Relaxed surfaces of NdFeO3 (Pnma)

Miller indices refer to the conventional cell with roughly a = 5.6 Å, b = 7.8 Å, c = 5.4 Å. A slab's termination, or an adsorbate's site, needn't be the most stable one. Unless it was free, the lattice is the bulk crystal's, which may come from another functional.

A (121) slab with CO added as an adsorbate (1 C, 12 Fe, 12 Nd and 37 O atoms), relaxed in r2SCAN+U with the first 19 atoms held:
62
Lattice="7.8342 0 0 -0.2293 11.0427 0 0 0 23.45" pbc="T T F"
O 3.871 1.765 6.738
O 7.726 3.648 6.78
O 3.979 7.296 6.8
O -0.158 9.159 6.793
O 1.993 5.33 7.377
Nd 1.993 2.855 7.583
Nd 5.814 2.767 7.675
Fe -0.095 10.762 7.74
Fe 4.015 0.162 7.762
O 6.066 0.377 7.804
Fe 0.096 5.281 7.769
Fe 3.863 5.682 7.79
Nd 5.94 8.067 7.842
Nd 2.055 8.247 7.788
O 1.927 10.623 7.79
O 5.899 5.52 8.006
O 0.208 7.083 8.739
O 3.789 3.861 8.761
O 4.201 9.41 8.767
O 0.557 1.504 8.848
O 3.506 6.69 9.379
O 7.498 9.867 9.44
O 3.812 1.054 9.47
O 0.294 4.362 9.459
O 5.983 2.638 10.039
Nd 5.928 0.102 10.284
Nd 1.892 0.045 10.398
Fe 0.104 2.717 10.488
Fe 4.03 2.716 10.479
Nd 6.16 5.38 10.546
O 5.88 7.758 10.471
Fe -0.007 8.234 10.473
Fe 3.915 8.238 10.473
O 1.944 8.71 10.47
Nd 2.127 5.335 10.652
O 2.07 2.793 10.901
O 7.76 1.063 11.494
O 4.234 4.382 11.475
O 0.32 6.6 11.504
O 4.331 9.786 11.568
O 7.491 3.911 12.122
O 4.27 1.574 12.203
O 3.626 7.068 12.18
O 7.614 9.386 12.207
O 1.932 10.938 12.926
O 1.98 5.064 13.135
Nd 1.883 8.4 13.104
Fe 0.131 0.137 13.169
Fe 4.033 5.276 13.179
Fe 0.079 5.708 13.206
O 5.894 5.852 13.154
Nd 5.767 8.227 13.161
Fe 3.961 10.789 13.155
Nd 2.238 2.673 13.262
Nd 6.049 2.568 13.423
O 6.07 0.087 13.59
O 0.364 1.749 14.183
O 4.155 3.685 14.208
O 0.143 7.313 14.156
O 3.841 9.179 14.151
C 6.293 1.785 16.105
O 6.612 1.301 17.071

A (121) slab with CO added as an adsorbate (1 C, 12 Fe, 12 Nd and 37 O atoms), relaxed in r2SCAN+U with the first 19 atoms held:
62
Lattice="7.8342 0 0 -0.2293 11.0427 0 0 0 23.45" pbc="T T F"
O 3.871 1.765 6.738
O 7.726 3.648 6.78
O 3.979 7.296 6.8
O -0.158 9.159 6.793
O 1.993 5.33 7.377
Nd 1.993 2.855 7.583
Nd 5.814 2.767 7.675
Fe -0.095 10.762 7.74
Fe 4.015 0.162 7.762
O 6.066 0.377 7.804
Fe 0.096 5.281 7.769
Fe 3.863 5.682 7.79
Nd 5.94 8.067 7.842
Nd 2.055 8.247 7.788
O 1.927 10.623 7.79
O 5.899 5.52 8.006
O 0.208 7.083 8.739
O 3.789 3.861 8.761
O 4.201 9.41 8.767
O 0.559 1.504 8.849
O 3.504 6.688 9.381
O 7.5 9.869 9.444
O 3.809 1.053 9.468
O 0.302 4.364 9.453
O 5.984 2.633 10.035
Nd 5.925 0.101 10.284
Nd 1.888 0.047 10.404
Fe 0.11 2.717 10.474
Fe 4.029 2.719 10.469
Nd 6.168 5.389 10.548
O 5.881 7.765 10.478
Fe -0.002 8.229 10.475
Fe 3.91 8.237 10.471
O 1.944 8.713 10.47
Nd 2.125 5.337 10.67
O 2.072 2.792 10.91
O 7.753 1.069 11.499
O 4.246 4.376 11.481
O 0.325 6.603 11.526
O 4.326 9.785 11.569
O 7.491 3.925 12.083
O 4.276 1.57 12.189
O 3.613 7.066 12.174
O 7.623 9.392 12.215
O 1.932 10.957 12.939
O 2.003 5.047 13.148
O 5.884 5.874 13.138
Nd 5.764 8.236 13.147
Nd 1.881 8.403 13.103
Fe 0.129 0.148 13.181
Fe 4.041 5.27 13.181
Fe 0.073 5.687 13.248
Fe 3.967 10.794 13.159
Nd 2.261 2.656 13.268
Nd 6.079 2.579 13.364
O 6.068 0.101 13.583
O 3.843 9.178 14.147
O 0.347 1.781 14.175
O 4.202 3.67 14.216
O 0.153 7.313 14.181
C 7.674 4.738 15.442
O -0.058 4.81 16.56

A (121) slab with CO added as an adsorbate (1 C, 12 Fe, 12 Nd and 37 O atoms), relaxed in r2SCAN+U with the first 19 atoms held:
62
Lattice="7.8342 0 0 -0.2293 11.0427 0 0 0 23.45" pbc="T T F"
O 3.871 1.765 6.738
O 7.726 3.648 6.78
O 3.979 7.296 6.8
O -0.158 9.159 6.793
O 1.993 5.33 7.377
Nd 1.993 2.855 7.583
Nd 5.814 2.767 7.675
Fe -0.095 10.762 7.74
Fe 4.015 0.162 7.762
O 6.066 0.377 7.804
Fe 0.096 5.281 7.769
Fe 3.863 5.682 7.79
Nd 5.94 8.067 7.842
Nd 2.055 8.247 7.788
O 1.927 10.623 7.79
O 5.899 5.52 8.006
O 0.208 7.083 8.739
O 3.789 3.861 8.761
O 4.201 9.41 8.767
O 0.558 1.505 8.848
O 3.505 6.687 9.384
O 7.503 9.872 9.445
O 3.808 1.052 9.467
O 0.298 4.362 9.454
O 5.982 2.634 10.036
Nd 5.92 0.093 10.284
Nd 1.886 0.048 10.402
O 5.883 7.759 10.447
Fe 0.106 2.714 10.474
Fe 4.028 2.716 10.471
Nd 6.163 5.389 10.539
Fe -0.01 8.234 10.474
Fe 3.922 8.232 10.483
O 1.944 8.713 10.481
Nd 2.13 5.328 10.658
O 2.07 2.79 10.906
O 7.742 1.066 11.496
O 4.249 4.376 11.48
O 0.323 6.6 11.502
O 4.333 9.775 11.582
O 7.493 3.923 12.097
O 4.27 1.569 12.184
O 3.634 7.063 12.193
O 7.602 9.386 12.224
O 1.918 10.964 12.925
O 1.992 5.043 13.131
Nd 1.883 8.408 13.094
Fe 0.118 0.15 13.18
Fe 4.043 5.27 13.183
Fe 0.092 5.701 13.203
O 5.903 5.851 13.17
Nd 5.783 8.232 13.219
Fe 3.955 10.801 13.151
Nd 2.241 2.661 13.271
Nd 6.06 2.58 13.367
O 6.051 0.108 13.599
O 0.328 1.782 14.169
O 4.182 3.666 14.21
O 0.186 7.29 14.159
O 3.801 9.208 14.17
C 5.891 9.216 15.846
O 5.698 9.74 16.824

A (121) slab with H2O added as an adsorbate (12 Fe, 2 H, 12 Nd and 37 O atoms), relaxed in r2SCAN+U with the first 19 atoms held:
63
Lattice="7.8342 0 0 -0.2293 11.0427 0 0 0 23.45" pbc="T T F"
O 3.871 1.765 6.738
O 7.726 3.648 6.78
O 3.979 7.296 6.8
O -0.158 9.159 6.793
O 1.993 5.33 7.377
Nd 1.993 2.855 7.583
Nd 5.814 2.767 7.675
Fe -0.095 10.762 7.74
Fe 4.015 0.162 7.762
O 6.066 0.377 7.804
Fe 0.096 5.281 7.769
Fe 3.863 5.682 7.79
Nd 5.94 8.067 7.842
Nd 2.055 8.247 7.788
O 1.927 10.623 7.79
O 5.899 5.52 8.006
O 0.208 7.083 8.739
O 3.789 3.861 8.761
O 4.201 9.41 8.767
O 0.551 1.512 8.853
O 3.531 6.682 9.387
O 7.495 9.869 9.425
O 3.809 1.052 9.472
O 0.291 4.374 9.47
O 5.988 2.635 10.036
Nd 5.948 0.107 10.304
Nd 1.862 0.049 10.419
Fe 0.109 2.691 10.47
Fe 4.03 2.724 10.468
Nd 6.163 5.419 10.501
O 5.871 7.764 10.454
Fe -0.007 8.243 10.481
Fe 3.894 8.247 10.461
O 1.947 8.704 10.452
Nd 2.146 5.335 10.654
O 2.069 2.818 10.895
O 7.754 1.074 11.54
O 4.299 4.417 11.464
O 0.345 6.623 11.587
O 4.318 9.785 11.57
O 7.462 3.933 12.117
O 7.592 9.352 12.104
O 4.236 1.607 12.161
O 3.627 7.095 12.235
O 1.928 10.996 12.876
O 2.028 4.966 13.041
Fe 0.103 5.542 13.14
Nd 5.667 8.373 13.127
Fe 3.901 10.855 13.116
Fe 4.086 5.29 13.178
Nd 1.837 8.465 13.178
Nd 2.241 2.633 13.264
O 5.968 5.985 13.272
Fe 0.117 0.054 13.352
Nd 6.07 2.524 13.365
O 5.989 0.137 13.504
O 0.326 1.768 14.216
O 4.214 3.681 14.186
O 3.777 9.26 14.157
O 0.693 6.797 14.514
O -0.022 9.502 14.633
H 0.088 7.208 15.137
H 0.019 9.787 15.551

A (121) slab with H2O added as an adsorbate (12 Fe, 2 H, 12 Nd and 37 O atoms), relaxed in r2SCAN+U with the first 19 atoms held:
63
Lattice="7.8342 0 0 -0.2293 11.0427 0 0 0 23.45" pbc="T T F"
O 3.871 1.765 6.738
O 7.726 3.648 6.78
O 3.979 7.296 6.8
O -0.158 9.159 6.793
O 1.993 5.33 7.377
Nd 1.993 2.855 7.583
Nd 5.814 2.767 7.675
Fe -0.095 10.762 7.74
Fe 4.015 0.162 7.762
O 6.066 0.377 7.804
Fe 0.096 5.281 7.769
Fe 3.863 5.682 7.79
Nd 5.94 8.067 7.842
Nd 2.055 8.247 7.788
O 1.927 10.623 7.79
O 5.899 5.52 8.006
O 0.208 7.083 8.739
O 3.789 3.861 8.761
O 4.201 9.41 8.767
O 0.558 1.506 8.842
O 3.507 6.692 9.38
O 3.815 1.058 9.46
O 0.301 4.364 9.459
O 7.504 9.876 9.457
O 5.991 2.631 10.035
Nd 5.917 0.098 10.283
Nd 1.895 0.054 10.394
O 5.882 7.771 10.434
Fe 0.112 2.708 10.469
Fe 4.037 2.723 10.467
Nd 6.184 5.407 10.546
Fe -0.014 8.239 10.496
Fe 3.914 8.243 10.459
O 1.937 8.714 10.468
Nd 2.145 5.319 10.653
O 2.076 2.783 10.894
O 7.744 1.056 11.49
O 4.285 4.385 11.467
O 0.351 6.609 11.533
O 4.302 9.788 11.568
O 7.511 3.914 12.109
O 4.264 1.582 12.169
O 3.645 7.074 12.198
O 7.593 9.335 12.29
O 1.903 10.991 12.894
O 2.042 4.987 13.069
Nd 1.894 8.394 13.097
Fe 3.923 10.836 13.134
Fe 0.109 0.13 13.175
Fe 4.077 5.254 13.182
Fe 0.13 5.651 13.195
O 5.942 5.885 13.17
Nd 5.643 8.279 13.213
Nd 2.242 2.642 13.266
Nd 6.071 2.562 13.363
O 6.034 0.106 13.557
O 0.324 1.759 14.174
O 4.203 3.652 14.204
O 3.747 9.26 14.158
O 0.497 7.076 14.327
H 7.327 7.628 15.235
O 6.424 8.079 15.504
H 6.505 8.616 16.292

A (121) slab with H2O added as an adsorbate (12 Fe, 2 H, 12 Nd and 37 O atoms), relaxed in r2SCAN+U with the first 19 atoms held:
63
Lattice="7.8342 0 0 -0.2293 11.0427 0 0 0 23.45" pbc="T T F"
O 3.871 1.765 6.738
O 7.726 3.648 6.78
O 3.979 7.296 6.8
O -0.158 9.159 6.793
O 1.993 5.33 7.377
Nd 1.993 2.855 7.583
Nd 5.814 2.767 7.675
Fe -0.095 10.762 7.74
Fe 4.015 0.162 7.762
O 6.066 0.377 7.804
Fe 0.096 5.281 7.769
Fe 3.863 5.682 7.79
Nd 5.94 8.067 7.842
Nd 2.055 8.247 7.788
O 1.927 10.623 7.79
O 5.899 5.52 8.006
O 0.208 7.083 8.739
O 3.789 3.861 8.761
O 4.201 9.41 8.767
O 0.549 1.493 8.831
O 0.317 4.356 9.45
O 3.495 6.697 9.372
O 7.49 9.858 9.446
O 3.819 1.043 9.47
O 5.989 2.642 10.04
Nd 5.914 0.078 10.273
Nd 1.878 0.053 10.391
Fe 0.121 2.7 10.455
Fe 4.03 2.734 10.461
O 5.885 7.733 10.489
Fe -0.014 8.215 10.464
Fe 3.908 8.223 10.492
O 1.935 8.735 10.488
Nd 6.149 5.339 10.563
Nd 2.173 5.312 10.677
O 2.077 2.741 10.877
O 7.731 1.037 11.484
O 4.223 4.356 11.525
O 0.396 6.624 11.525
O 4.352 9.745 11.655
O 7.595 3.872 12.075
O 3.609 7.097 12.135
O 4.277 1.578 12.15
O 7.581 9.359 12.286
O 1.936 10.941 12.922
O 5.984 5.715 12.993
Nd 1.814 8.345 13.086
Fe 3.966 10.915 13.075
Fe 0.084 0.135 13.177
Nd 2.219 2.678 13.248
O 1.987 5.035 13.157
Fe 0.113 5.657 13.18
Nd 5.737 8.048 13.214
Nd 6.06 2.624 13.336
Fe 4.016 5.315 13.383
O 6.016 0.174 13.632
O 0.326 1.771 14.157
O 0.096 7.264 14.162
O 4.174 3.602 14.251
O 3.771 9.32 14.284
O 4.158 6.715 14.775
H 3.825 9.313 15.244
H 4.389 6.298 15.61

A (121) slab with H2O added as an adsorbate (12 Fe, 2 H, 12 Nd and 37 O atoms), relaxed in r2SCAN+U with the first 19 atoms held:
63
Lattice="7.8342 0 0 -0.2293 11.0427 0 0 0 23.45" pbc="T T F"
O 3.871 1.765 6.738
O 7.726 3.648 6.78
O 3.979 7.296 6.8
O -0.158 9.159 6.793
O 1.993 5.33 7.377
Nd 1.993 2.855 7.583
Nd 5.814 2.767 7.675
Fe -0.095 10.762 7.74
Fe 4.015 0.162 7.762
O 6.066 0.377 7.804
Fe 0.096 5.281 7.769
Fe 3.863 5.682 7.79
Nd 5.94 8.067 7.842
Nd 2.055 8.247 7.788
O 1.927 10.623 7.79
O 5.899 5.52 8.006
O 0.208 7.083 8.739
O 3.789 3.861 8.761
O 4.201 9.41 8.767
O 0.551 1.512 8.854
O 3.532 6.683 9.387
O 7.497 9.87 9.426
O 3.808 1.053 9.472
O 0.291 4.374 9.47
O 5.989 2.634 10.036
Nd 5.949 0.108 10.301
Nd 1.861 0.049 10.419
Fe 0.109 2.691 10.471
Fe 4.03 2.725 10.468
Nd 6.164 5.419 10.498
O 5.871 7.763 10.455
Fe -0.007 8.244 10.482
Fe 3.895 8.247 10.463
O 1.948 8.705 10.458
Nd 2.146 5.335 10.654
O 2.069 2.818 10.896
O 7.753 1.074 11.541
O 4.301 4.417 11.465
O 0.343 6.623 11.587
O 4.322 9.786 11.571
O 7.462 3.933 12.116
O 7.591 9.353 12.104
O 4.237 1.607 12.161
O 3.627 7.096 12.237
O 1.929 10.996 12.878
O 2.029 4.964 13.04
Fe 0.102 5.542 13.139
Nd 5.671 8.373 13.13
Fe 3.904 10.856 13.117
Fe 4.087 5.291 13.178
Nd 1.839 8.467 13.179
Nd 2.244 2.634 13.264
O 5.968 5.985 13.279
Fe 0.116 0.057 13.351
Nd 6.07 2.526 13.364
O 5.988 0.14 13.512
O 0.325 1.771 14.216
O 4.213 3.681 14.187
O 3.778 9.26 14.157
O 0.7 6.794 14.514
O -0.022 9.505 14.634
H 0.098 7.189 15.148
H 0.004 9.794 15.551

A (121) slab (12 Fe, 12 Nd and 36 O atoms), relaxed in r2SCAN+U with the first 19 atoms held:
60
Lattice="7.8342 0 0 -0.2293 11.0427 0 0 0 23.45" pbc="T T F"
O 3.871 1.765 6.738
O 7.726 3.648 6.78
O 3.979 7.296 6.8
O -0.158 9.159 6.793
O 1.993 5.33 7.377
Nd 1.993 2.855 7.583
Nd 5.814 2.767 7.675
Fe -0.095 10.762 7.74
Fe 4.015 0.162 7.762
O 6.066 0.377 7.804
Fe 0.096 5.281 7.769
Fe 3.863 5.682 7.79
Nd 5.94 8.067 7.842
Nd 2.055 8.247 7.788
O 1.927 10.623 7.79
O 5.899 5.52 8.006
O 0.208 7.083 8.739
O 3.789 3.861 8.761
O 4.201 9.41 8.767
O 0.56 1.505 8.849
O 3.508 6.687 9.382
O 7.499 9.87 9.442
O 3.809 1.053 9.467
O 0.299 4.363 9.455
O 5.984 2.635 10.039
Nd 5.923 0.098 10.288
Nd 1.891 0.046 10.405
Fe 0.109 2.715 10.474
Fe 4.027 2.715 10.474
Nd 6.163 5.384 10.542
O 5.881 7.761 10.477
Fe -0.005 8.236 10.474
Fe 3.913 8.236 10.474
O 1.944 8.711 10.472
Nd 2.13 5.332 10.661
O 2.07 2.794 10.908
O 7.754 1.067 11.494
O 4.245 4.376 11.481
O 0.325 6.603 11.506
O 4.319 9.785 11.568
O 7.493 3.925 12.099
O 4.267 1.568 12.186
O 3.624 7.061 12.182
O 7.615 9.391 12.209
O 1.926 10.953 12.94
O 1.986 5.052 13.144
Nd 1.885 8.407 13.104
Fe 0.124 0.149 13.18
Fe 4.039 5.267 13.186
Fe 0.085 5.711 13.208
O 5.898 5.849 13.16
Nd 5.769 8.225 13.16
Fe 3.964 10.791 13.16
Nd 2.24 2.662 13.273
Nd 6.062 2.576 13.366
O 6.062 0.101 13.575
O 3.845 9.177 14.149
O 0.329 1.782 14.168
O 4.182 3.665 14.21
O 0.149 7.315 14.154
